Relaxed structures from a DFT study of the reaction Zn* + WCl6(g) → [1 W in Zn's place, with 4 Cl adsorbed]* + ZnCl2(g) at a top Zn atom (originally bonded to 3 O) on bare wurtzite ZnO(10-10)

They can include metastable forms and reference structures, such as a clean host or a free molecule. Learned potentials proposed many of the starting structures, and made any amorphous part.

A slab (Cl4O64WZn63), relaxed in r2SCAN+rVV10 with the first 64 atoms held:
132
Lattice="12.232 0 0 -5.4269 10.9622 0 0 0 30" pbc="T T F"
O 2.527 0.332 6
O 8.643 0.332 6
O 4.228 3.072 6
O 10.344 3.072 6
O -0.187 5.813 6
O 5.929 5.813 6
O 1.514 8.554 6
O 7.63 8.554 6
Zn 0.992 1.289 6.344
Zn 7.108 1.289 6.344
Zn 2.693 4.03 6.344
Zn 8.809 4.03 6.344
Zn -1.722 6.77 6.344
Zn 4.394 6.77 6.344
Zn -0.02 9.511 6.344
Zn 6.096 9.511 6.344
Zn 3.892 1.382 6.815
Zn 10.008 1.382 6.815
Zn -0.522 4.123 6.815
Zn 5.593 4.123 6.815
Zn 1.179 6.863 6.815
Zn 7.295 6.863 6.815
Zn -3.236 9.604 6.815
Zn 2.88 9.604 6.815
O 5.562 0.35 6.964
O 11.678 0.35 6.964
O 1.147 3.091 6.964
O 7.263 3.091 6.964
O 2.848 5.832 6.964
O 8.964 5.832 6.964
O -1.566 8.572 6.964
O 4.55 8.572 6.964
O 3.349 1.715 8.765
O 9.465 1.715 8.765
O -1.066 4.455 8.765
O 5.05 4.455 8.765
O 0.635 7.196 8.765
O 6.751 7.196 8.765
O -3.779 9.936 8.765
O 2.336 9.936 8.765
Zn 6.102 0.01 8.878
Zn 12.218 0.01 8.878
Zn 1.687 2.75 8.878
Zn 7.803 2.75 8.878
Zn 3.389 5.491 8.878
Zn 9.505 5.491 8.878
Zn -1.026 8.231 8.878
Zn 5.09 8.231 8.878
Zn 3.021 0.02 9.675
Zn 9.136 0.02 9.675
Zn 4.722 2.76 9.675
Zn 10.838 2.76 9.675
Zn 0.307 5.501 9.675
Zn 6.423 5.501 9.675
Zn 2.008 8.242 9.675
Zn 8.124 8.242 9.675
O 0.285 1.722 9.758
O 6.401 1.722 9.758
O 1.986 4.463 9.758
O 8.102 4.463 9.758
O -2.428 7.203 9.758
O 3.688 7.203 9.758
O -0.727 9.944 9.758
O 5.389 9.944 9.758
O 8.571 0.366 11.541
O 5.853 5.858 11.527
O 7.615 8.584 11.511
O 2.526 0.358 11.586
Zn 0.836 1.384 11.641
Zn 6.898 1.411 11.627
O 4.202 3.085 11.612
O 10.351 3.068 11.56
Zn 2.517 4.127 11.646
Zn 8.691 4.079 11.588
O -0.193 5.757 11.601
Zn -1.834 6.829 11.596
Zn 4.188 6.913 11.644
O 1.499 8.564 11.602
Zn -0.193 9.602 11.622
Zn 5.941 9.598 11.623
Zn 7.367 6.807 12.248
O 7.194 3.178 12.44
O 5.536 0.346 12.518
O 11.678 0.319 12.541
Zn 10.011 1.338 12.456
Zn 5.517 4.22 12.55
O 8.999 5.78 12.527
Zn 1.163 6.852 12.493
O -1.556 8.518 12.508
O 4.502 8.638 12.546
Zn -3.215 9.586 12.451
Zn 2.824 9.695 12.541
Zn 3.858 1.406 12.603
O 1.179 3.061 12.586
Zn -0.516 4.042 12.561
O 2.85 5.836 12.571
O 6.845 7.326 14.031
O 9.346 1.801 14.203
Zn 7.677 2.826 14.246
O -3.767 9.826 14.294
Zn 0.043 0.074 14.431
Zn -2.705 5.611 14.391
O 0.499 7.169 14.411
Zn -1.185 8.266 14.449
Zn 4.877 8.313 14.415
Zn 0.491 10.913 14.416
O -1.164 4.433 14.465
O 5.195 4.503 14.476
Zn 3.435 5.442 14.49
O 2.34 9.962 14.481
O 3.45 1.635 14.576
Zn 1.754 2.696 14.55
Zn 0.456 5.315 14.98
Zn 2.045 8.138 15.033
O -2.894 7.431 15.1
O 6.561 1.599 15.228
O 0.258 1.749 15.219
Zn 10.795 2.544 15.285
O 2.032 4.439 15.278
O 3.655 7.198 15.29
O 6.157 9.44 15.348
O -0.753 9.863 15.331
Zn 4.914 2.682 15.413
W 7.622 8.202 15.421
Zn -2.404 10.806 15.396
Zn 8.409 0.559 15.477
Cl 8.219 4.396 15.893
Zn 5.989 5.429 16.059
O 6.914 7.07 16.613
Cl 9.713 1.27 17.136
Cl -3.578 9.728 17.186
Cl 4.95 3.896 17.409

A slab (Cl4O64WZn63), relaxed in r2SCAN+rVV10 with the first 64 atoms held:
132
Lattice="12.232 0 0 -5.4269 10.9622 0 0 0 30" pbc="T T F"
O 2.527 0.332 6
O 8.643 0.332 6
O 4.228 3.072 6
O 10.344 3.072 6
O -0.187 5.813 6
O 5.929 5.813 6
O 1.514 8.554 6
O 7.63 8.554 6
Zn 0.992 1.289 6.344
Zn 7.108 1.289 6.344
Zn 2.693 4.03 6.344
Zn 8.809 4.03 6.344
Zn -1.722 6.77 6.344
Zn 4.394 6.77 6.344
Zn -0.02 9.511 6.344
Zn 6.096 9.511 6.344
Zn 3.892 1.382 6.815
Zn 10.008 1.382 6.815
Zn -0.522 4.123 6.815
Zn 5.593 4.123 6.815
Zn 1.179 6.863 6.815
Zn 7.295 6.863 6.815
Zn -3.236 9.604 6.815
Zn 2.88 9.604 6.815
O 5.562 0.35 6.964
O 11.678 0.35 6.964
O 1.147 3.091 6.964
O 7.263 3.091 6.964
O 2.848 5.832 6.964
O 8.964 5.832 6.964
O -1.566 8.572 6.964
O 4.55 8.572 6.964
O 3.349 1.715 8.765
O 9.465 1.715 8.765
O -1.066 4.455 8.765
O 5.05 4.455 8.765
O 0.635 7.196 8.765
O 6.751 7.196 8.765
O -3.779 9.936 8.765
O 2.336 9.936 8.765
Zn 6.102 0.01 8.878
Zn 12.218 0.01 8.878
Zn 1.687 2.75 8.878
Zn 7.803 2.75 8.878
Zn 3.389 5.491 8.878
Zn 9.505 5.491 8.878
Zn -1.026 8.231 8.878
Zn 5.09 8.231 8.878
Zn 3.021 0.02 9.675
Zn 9.136 0.02 9.675
Zn 4.722 2.76 9.675
Zn 10.838 2.76 9.675
Zn 0.307 5.501 9.675
Zn 6.423 5.501 9.675
Zn 2.008 8.242 9.675
Zn 8.124 8.242 9.675
O 0.285 1.722 9.758
O 6.401 1.722 9.758
O 1.986 4.463 9.758
O 8.102 4.463 9.758
O -2.428 7.203 9.758
O 3.688 7.203 9.758
O -0.727 9.944 9.758
O 5.389 9.944 9.758
O 8.599 0.35 11.548
O 5.882 5.887 11.538
O 2.526 0.346 11.585
Zn 0.846 1.387 11.635
Zn 6.931 1.392 11.614
O 4.163 3.056 11.557
O 10.352 3.081 11.559
Zn 2.503 4.125 11.642
Zn 8.703 4.119 11.589
O -0.217 5.767 11.596
Zn -1.873 6.83 11.604
Zn 4.188 6.897 11.64
O 7.613 8.526 11.575
O 1.521 8.579 11.605
Zn -0.17 9.613 11.614
Zn 5.957 9.588 11.613
O 7.223 3.163 12.412
Zn 5.527 4.169 12.396
O 11.689 0.314 12.527
O 5.55 0.357 12.51
Zn 10.028 1.349 12.454
O 2.823 5.839 12.54
Zn 7.286 6.83 12.494
Zn 1.147 6.863 12.472
O -1.537 8.526 12.485
Zn -3.204 9.575 12.452
Zn 3.866 1.403 12.589
O 1.175 3.059 12.587
Zn -0.512 4.05 12.559
O 8.966 5.804 12.561
O 4.546 8.607 12.557
Zn 2.875 9.675 12.551
O 9.366 1.82 14.201
Zn 7.701 2.841 14.226
O 5.106 4.416 14.261
O -3.682 9.88 14.314
Zn 0.085 0.077 14.396
Zn 3.403 5.421 14.45
Zn -2.664 5.63 14.399
O 6.78 7.039 14.427
O 0.519 7.183 14.399
Zn -1.136 8.307 14.412
Zn 4.946 8.251 14.425
Zn 0.548 10.944 14.399
O 3.484 1.692 14.549
O -1.144 4.437 14.468
O 2.381 9.981 14.483
Zn 1.757 2.704 14.55
Zn 0.465 5.341 14.986
Zn 2.071 8.154 15.015
O -2.844 7.463 15.06
O 6.586 1.632 15.233
O 0.27 1.74 15.211
O 3.658 7.175 15.247
Zn 10.819 2.555 15.286
O 2.02 4.438 15.292
O 6.226 9.405 15.284
O -0.687 9.884 15.314
Zn 4.948 2.742 15.38
Zn -2.299 10.897 15.363
Zn 8.439 0.58 15.482
Zn 6.08 5.525 15.55
W 7.777 8.328 15.574
Cl 8.214 4.458 15.877
O 7.365 7.478 17.005
Cl 9.736 1.309 17.14
Cl 5.061 4.252 17.194
Cl -3.473 10.01 17.166

A slab (Cl4O64WZn63), relaxed in r2SCAN+rVV10 with the first 64 atoms held:
132
Lattice="12.232 0 0 -5.4269 10.9622 0 0 0 30" pbc="T T F"
O 2.527 0.332 6
O 8.643 0.332 6
O 4.228 3.072 6
O 10.344 3.072 6
O -0.187 5.813 6
O 5.929 5.813 6
O 1.514 8.554 6
O 7.63 8.554 6
Zn 0.992 1.289 6.344
Zn 7.108 1.289 6.344
Zn 2.693 4.03 6.344
Zn 8.809 4.03 6.344
Zn -1.722 6.77 6.344
Zn 4.394 6.77 6.344
Zn -0.02 9.511 6.344
Zn 6.096 9.511 6.344
Zn 3.892 1.382 6.815
Zn 10.008 1.382 6.815
Zn -0.522 4.123 6.815
Zn 5.593 4.123 6.815
Zn 1.179 6.863 6.815
Zn 7.295 6.863 6.815
Zn -3.236 9.604 6.815
Zn 2.88 9.604 6.815
O 5.562 0.35 6.964
O 11.678 0.35 6.964
O 1.147 3.091 6.964
O 7.263 3.091 6.964
O 2.848 5.832 6.964
O 8.964 5.832 6.964
O -1.566 8.572 6.964
O 4.55 8.572 6.964
O 3.349 1.715 8.765
O 9.465 1.715 8.765
O -1.066 4.455 8.765
O 5.05 4.455 8.765
O 0.635 7.196 8.765
O 6.751 7.196 8.765
O -3.779 9.936 8.765
O 2.336 9.936 8.765
Zn 6.102 0.01 8.878
Zn 12.218 0.01 8.878
Zn 1.687 2.75 8.878
Zn 7.803 2.75 8.878
Zn 3.389 5.491 8.878
Zn 9.505 5.491 8.878
Zn -1.026 8.231 8.878
Zn 5.09 8.231 8.878
Zn 3.021 0.02 9.675
Zn 9.136 0.02 9.675
Zn 4.722 2.76 9.675
Zn 10.838 2.76 9.675
Zn 0.307 5.501 9.675
Zn 6.423 5.501 9.675
Zn 2.008 8.242 9.675
Zn 8.124 8.242 9.675
O 0.285 1.722 9.758
O 6.401 1.722 9.758
O 1.986 4.463 9.758
O 8.102 4.463 9.758
O -2.428 7.203 9.758
O 3.688 7.203 9.758
O -0.727 9.944 9.758
O 5.389 9.944 9.758
O 8.582 0.407 11.517
O 5.857 5.827 11.547
O 7.631 8.577 11.526
O 2.521 0.345 11.576
Zn 0.843 1.406 11.637
Zn 6.909 1.431 11.629
O 4.201 3.072 11.612
O 10.334 3.062 11.581
Zn 2.506 4.117 11.635
Zn 8.67 4.081 11.604
O -0.181 5.768 11.627
Zn -1.839 6.817 11.599
Zn 4.201 6.903 11.644
O 1.468 8.55 11.568
Zn -0.2 9.606 11.622
Zn 5.966 9.61 11.615
Zn 7.343 6.82 12.282
Zn -3.182 9.569 12.449
Zn 2.82 9.684 12.402
O 5.576 0.336 12.536
O 11.684 0.341 12.508
Zn 9.999 1.338 12.513
O 7.209 3.159 12.526
O 2.825 5.84 12.531
O 8.986 5.787 12.52
O -1.53 8.499 12.522
O 4.515 8.637 12.468
Zn 3.874 1.362 12.561
O 1.163 3.083 12.594
Zn -0.546 4.057 12.584
Zn 5.524 4.191 12.555
Zn 1.153 6.892 12.555
O 6.855 7.202 14.119
O 9.387 1.646 14.319
Zn 7.807 2.745 14.32
O -3.749 9.898 14.277
Zn 0.054 0.163 14.388
Zn 3.254 5.443 14.417
Zn 9.436 5.645 14.417
Zn 4.559 8.728 14.406
O 2.605 9.847 14.357
Zn 0.715 10.792 14.386
O 3.414 1.654 14.51
O -1.241 4.466 14.494
O 5.024 4.451 14.494
O 0.645 7.207 14.517
Zn -1.108 8.244 14.465
Zn 1.732 2.732 14.557
Zn 5.02 2.588 15.044
Zn 0.362 5.35 15.035
O -2.872 7.496 15.068
O 6.595 1.536 15.247
O 0.234 1.804 15.226
O 3.925 7.103 15.244
O 6.129 9.493 15.188
O -0.68 9.892 15.24
O 1.946 4.465 15.346
Zn 10.767 2.593 15.387
Zn 5.705 6.106 15.396
W 7.65 8.321 15.38
Zn -2.317 10.831 15.36
Zn 2.11 8.176 15.452
Zn 8.451 0.419 15.751
Cl 7.875 4.576 15.768
O 6.985 7.377 16.702
Cl -3.532 9.885 17.129
Cl 2.354 9.552 17.243
Cl 9.635 1.76 17.254

A slab (Cl4O64WZn63), relaxed in r2SCAN+rVV10 with the first 64 atoms held:
132
Lattice="12.232 0 0 -5.4269 10.9622 0 0 0 30" pbc="T T F"
O 2.527 0.332 6
O 8.643 0.332 6
O 4.228 3.072 6
O 10.344 3.072 6
O -0.187 5.813 6
O 5.929 5.813 6
O 1.514 8.554 6
O 7.63 8.554 6
Zn 0.992 1.289 6.344
Zn 7.108 1.289 6.344
Zn 2.693 4.03 6.344
Zn 8.809 4.03 6.344
Zn -1.722 6.77 6.344
Zn 4.394 6.77 6.344
Zn -0.02 9.511 6.344
Zn 6.096 9.511 6.344
Zn 3.892 1.382 6.815
Zn 10.008 1.382 6.815
Zn -0.522 4.123 6.815
Zn 5.593 4.123 6.815
Zn 1.179 6.863 6.815
Zn 7.295 6.863 6.815
Zn -3.236 9.604 6.815
Zn 2.88 9.604 6.815
O 5.562 0.35 6.964
O 11.678 0.35 6.964
O 1.147 3.091 6.964
O 7.263 3.091 6.964
O 2.848 5.832 6.964
O 8.964 5.832 6.964
O -1.566 8.572 6.964
O 4.55 8.572 6.964
O 3.349 1.715 8.765
O 9.465 1.715 8.765
O -1.066 4.455 8.765
O 5.05 4.455 8.765
O 0.635 7.196 8.765
O 6.751 7.196 8.765
O -3.779 9.936 8.765
O 2.336 9.936 8.765
Zn 6.102 0.01 8.878
Zn 12.218 0.01 8.878
Zn 1.687 2.75 8.878
Zn 7.803 2.75 8.878
Zn 3.389 5.491 8.878
Zn 9.505 5.491 8.878
Zn -1.026 8.231 8.878
Zn 5.09 8.231 8.878
Zn 3.021 0.02 9.675
Zn 9.136 0.02 9.675
Zn 4.722 2.76 9.675
Zn 10.838 2.76 9.675
Zn 0.307 5.501 9.675
Zn 6.423 5.501 9.675
Zn 2.008 8.242 9.675
Zn 8.124 8.242 9.675
O 0.285 1.722 9.758
O 6.401 1.722 9.758
O 1.986 4.463 9.758
O 8.102 4.463 9.758
O -2.428 7.203 9.758
O 3.688 7.203 9.758
O -0.727 9.944 9.758
O 5.389 9.944 9.758
O 8.597 0.365 11.546
O 2.497 0.324 11.555
Zn 0.846 1.397 11.638
Zn 6.928 1.409 11.619
O 4.198 3.106 11.571
O 10.333 3.071 11.558
Zn 2.503 4.123 11.646
Zn 8.676 4.096 11.591
O -0.205 5.773 11.6
O 5.867 5.839 11.565
Zn -1.857 6.84 11.602
Zn 4.195 6.895 11.637
O 1.515 8.55 11.604
O 7.646 8.586 11.554
Zn -0.18 9.577 11.611
Zn 5.966 9.601 11.61
O 7.183 3.182 12.448
Zn 7.335 6.845 12.357
O 5.575 0.321 12.486
Zn 10.037 1.337 12.459
Zn 3.887 1.371 12.468
O 8.986 5.786 12.536
Zn 1.168 6.841 12.495
O -1.557 8.525 12.516
O 4.523 8.63 12.513
Zn -3.207 9.609 12.536
Zn 2.848 9.685 12.533
O 11.705 0.312 12.551
O 1.146 3.082 12.57
Zn -0.541 4.058 12.554
Zn 5.489 4.186 12.563
O 2.86 5.822 12.582
O 9.372 1.801 14.207
Zn 7.702 2.806 14.236
O 6.798 7.196 14.185
O 3.433 1.671 14.311
Zn 0.121 0.1 14.415
Zn -2.699 5.618 14.388
O 0.519 7.179 14.417
Zn -1.162 8.306 14.444
Zn 4.987 8.26 14.353
O -3.646 9.894 14.434
Zn 0.517 10.892 14.389
Zn 1.779 2.699 14.523
O -1.177 4.435 14.475
Zn 3.4 5.425 14.512
O 2.365 9.952 14.47
O 5.142 4.396 14.574
Zn 0.439 5.324 14.987
Zn 2.102 8.123 15.01
O -2.892 7.434 15.082
O 6.594 1.582 15.204
O 0.284 1.761 15.231
O 3.721 7.187 15.249
Zn 10.819 2.539 15.29
O 2.004 4.437 15.301
O 6.238 9.426 15.303
O -0.733 9.879 15.343
Zn 4.87 2.549 15.4
Zn 6.241 5.735 15.403
Zn 3.188 0.074 15.546
Zn 8.422 0.549 15.474
W 7.761 8.343 15.604
Cl 8.161 4.418 15.901
O 7.023 7.155 16.69
Cl 9.721 1.28 17.135
Cl 3.798 1.707 17.236
Cl -3.561 9.58 17.375

A slab (Cl4O64WZn63), relaxed in r2SCAN+rVV10 with the first 64 atoms held:
132
Lattice="12.232 0 0 -5.4269 10.9622 0 0 0 30" pbc="T T F"
O 2.527 0.332 6
O 8.643 0.332 6
O 4.228 3.072 6
O 10.344 3.072 6
O -0.187 5.813 6
O 5.929 5.813 6
O 1.514 8.554 6
O 7.63 8.554 6
Zn 0.992 1.289 6.344
Zn 7.108 1.289 6.344
Zn 2.693 4.03 6.344
Zn 8.809 4.03 6.344
Zn -1.722 6.77 6.344
Zn 4.394 6.77 6.344
Zn -0.02 9.511 6.344
Zn 6.096 9.511 6.344
Zn 3.892 1.382 6.815
Zn 10.008 1.382 6.815
Zn -0.522 4.123 6.815
Zn 5.593 4.123 6.815
Zn 1.179 6.863 6.815
Zn 7.295 6.863 6.815
Zn -3.236 9.604 6.815
Zn 2.88 9.604 6.815
O 5.562 0.35 6.964
O 11.678 0.35 6.964
O 1.147 3.091 6.964
O 7.263 3.091 6.964
O 2.848 5.832 6.964
O 8.964 5.832 6.964
O -1.566 8.572 6.964
O 4.55 8.572 6.964
O 3.349 1.715 8.765
O 9.465 1.715 8.765
O -1.066 4.455 8.765
O 5.05 4.455 8.765
O 0.635 7.196 8.765
O 6.751 7.196 8.765
O -3.779 9.936 8.765
O 2.336 9.936 8.765
Zn 6.102 0.01 8.878
Zn 12.218 0.01 8.878
Zn 1.687 2.75 8.878
Zn 7.803 2.75 8.878
Zn 3.389 5.491 8.878
Zn 9.505 5.491 8.878
Zn -1.026 8.231 8.878
Zn 5.09 8.231 8.878
Zn 3.021 0.02 9.675
Zn 9.136 0.02 9.675
Zn 4.722 2.76 9.675
Zn 10.838 2.76 9.675
Zn 0.307 5.501 9.675
Zn 6.423 5.501 9.675
Zn 2.008 8.242 9.675
Zn 8.124 8.242 9.675
O 0.285 1.722 9.758
O 6.401 1.722 9.758
O 1.986 4.463 9.758
O 8.102 4.463 9.758
O -2.428 7.203 9.758
O 3.688 7.203 9.758
O -0.727 9.944 9.758
O 5.389 9.944 9.758
O 8.568 0.352 11.546
O 7.615 8.596 11.492
O 2.547 0.349 11.601
Zn 0.86 1.38 11.626
Zn 6.89 1.392 11.633
O 4.215 3.068 11.608
O 10.347 3.087 11.557
Zn 2.529 4.098 11.631
Zn 8.68 4.102 11.592
O -0.2 5.765 11.61
O 5.897 5.88 11.555
Zn -1.85 6.832 11.602
Zn 4.205 6.889 11.621
O 1.489 8.576 11.596
Zn -0.202 9.612 11.628
Zn 5.934 9.59 11.613
Zn 9.994 1.357 12.446
O 7.222 3.147 12.443
Zn 7.335 6.88 12.393
Zn -3.223 9.571 12.447
O 11.668 0.333 12.496
Zn 5.557 4.201 12.521
O 2.848 5.823 12.531
O 8.97 5.808 12.532
Zn 1.179 6.858 12.467
O 4.472 8.626 12.504
O 5.545 0.328 12.561
Zn 3.875 1.402 12.64
O 1.194 3.049 12.588
Zn -0.497 4.029 12.554
O -1.551 8.51 12.551
Zn 2.807 9.697 12.572
O 6.924 7.693 14.101
O 9.375 1.784 14.213
Zn 0.034 0.135 14.348
Zn 7.688 2.796 14.27
Zn 5.065 8.19 14.287
O -3.869 9.85 14.27
O 5.191 4.5 14.414
Zn 3.411 5.331 14.396
Zn -2.715 5.495 14.355
O 0.679 7.19 14.434
Zn -0.969 8.277 14.437
O -1.129 4.411 14.461
O 2.325 9.92 14.53
Zn 0.497 10.906 14.488
O 3.448 1.648 14.606
Zn 1.754 2.702 14.572
Zn 0.451 5.339 14.981
Zn 2.324 8.065 15.047
O 0.26 1.759 15.24
O -2.647 7.303 15.184
O 6.559 1.592 15.253
O 2.015 4.446 15.295
O 3.91 7.03 15.279
Zn 10.789 2.56 15.357
Zn 4.956 2.731 15.427
O -0.824 9.892 15.357
Zn -2.474 10.813 15.383
Zn 8.511 0.522 15.49
W 8.055 8.219 15.598
Cl 8.091 4.478 15.796
Cl 5.396 9.915 15.782
Zn 5.74 5.747 15.955
O 7 7.158 16.589
O -3.626 9.497 16.686
Cl 9.523 1.68 17.198
Cl 4.913 4.075 17.341

A slab (Cl4O64WZn63), relaxed in r2SCAN+rVV10 with the first 64 atoms held:
132
Lattice="12.232 0 0 -5.4269 10.9622 0 0 0 30" pbc="T T F"
O 2.527 0.332 6
O 8.643 0.332 6
O 4.228 3.072 6
O 10.344 3.072 6
O -0.187 5.813 6
O 5.929 5.813 6
O 1.514 8.554 6
O 7.63 8.554 6
Zn 0.992 1.289 6.344
Zn 7.108 1.289 6.344
Zn 2.693 4.03 6.344
Zn 8.809 4.03 6.344
Zn -1.722 6.77 6.344
Zn 4.394 6.77 6.344
Zn -0.02 9.511 6.344
Zn 6.096 9.511 6.344
Zn 3.892 1.382 6.815
Zn 10.008 1.382 6.815
Zn -0.522 4.123 6.815
Zn 5.593 4.123 6.815
Zn 1.179 6.863 6.815
Zn 7.295 6.863 6.815
Zn -3.236 9.604 6.815
Zn 2.88 9.604 6.815
O 5.562 0.35 6.964
O 11.678 0.35 6.964
O 1.147 3.091 6.964
O 7.263 3.091 6.964
O 2.848 5.832 6.964
O 8.964 5.832 6.964
O -1.566 8.572 6.964
O 4.55 8.572 6.964
O 3.349 1.715 8.765
O 9.465 1.715 8.765
O -1.066 4.455 8.765
O 5.05 4.455 8.765
O 0.635 7.196 8.765
O 6.751 7.196 8.765
O -3.779 9.936 8.765
O 2.336 9.936 8.765
Zn 6.102 0.01 8.878
Zn 12.218 0.01 8.878
Zn 1.687 2.75 8.878
Zn 7.803 2.75 8.878
Zn 3.389 5.491 8.878
Zn 9.505 5.491 8.878
Zn -1.026 8.231 8.878
Zn 5.09 8.231 8.878
Zn 3.021 0.02 9.675
Zn 9.136 0.02 9.675
Zn 4.722 2.76 9.675
Zn 10.838 2.76 9.675
Zn 0.307 5.501 9.675
Zn 6.423 5.501 9.675
Zn 2.008 8.242 9.675
Zn 8.124 8.242 9.675
O 0.285 1.722 9.758
O 6.401 1.722 9.758
O 1.986 4.463 9.758
O 8.102 4.463 9.758
O -2.428 7.203 9.758
O 3.688 7.203 9.758
O -0.727 9.944 9.758
O 5.389 9.944 9.758
O 8.599 0.398 11.538
O 4.193 3.079 11.545
O 1.466 8.563 11.525
O 2.506 0.328 11.607
Zn 0.829 1.391 11.631
Zn 6.906 1.4 11.626
O 10.358 3.057 11.6
Zn 2.508 4.106 11.622
Zn 8.707 4.111 11.597
O -0.209 5.831 11.568
O 5.903 5.848 11.554
Zn 4.207 6.845 11.607
Zn -1.879 6.872 11.64
Zn -0.195 9.601 11.622
Zn 5.982 9.609 11.61
O 7.635 8.527 11.652
O 4.533 8.59 12.427
Zn 2.842 9.635 12.378
O 11.654 0.35 12.524
O 5.51 0.365 12.501
Zn 3.854 1.443 12.547
Zn 9.963 1.362 12.533
O 7.274 3.125 12.502
Zn -0.459 4.13 12.501
Zn 5.569 4.143 12.462
O 2.796 5.842 12.457
O 8.958 5.796 12.546
Zn 7.285 6.785 12.519
Zn 1.135 6.91 12.541
Zn -3.146 9.56 12.491
O 1.182 3.047 12.587
O -1.498 8.536 12.591
O 2.379 9.87 14.234
Zn 7.744 2.792 14.333
O 4.953 4.4 14.254
O -1.085 4.538 14.334
Zn 3.171 5.374 14.319
Zn 4.744 8.366 14.307
Zn 0.598 10.82 14.337
Zn -0.09 0.207 14.416
Zn -2.659 5.644 14.423
O 0.765 7.261 14.433
O -3.728 10.019 14.449
O 9.419 1.659 14.467
O 3.435 1.785 14.501
Zn 1.684 2.766 14.577
O 6.715 6.958 14.554
Zn -0.984 8.156 14.62
O -2.918 7.557 14.734
Zn -1.336 2.784 15.039
O 6.115 9.449 15.03
Zn 3.267 0.001 15.096
O 6.573 1.541 15.215
O 3.826 7.027 15.25
O 0.212 1.785 15.334
Zn 4.997 2.742 15.348
O 1.877 4.483 15.322
W 7.734 8.392 15.265
Zn 2.191 8.223 15.372
O -0.703 9.884 15.352
Zn 8.361 0.349 15.483
Zn 0.349 5.526 15.451
Zn 5.444 5.769 15.588
Cl 8.251 4.433 15.851
Cl -0.983 6.55 16.884
O 7.828 8.331 16.957
Cl 2.806 9.757 17.129
Cl 5.082 4.206 17.218
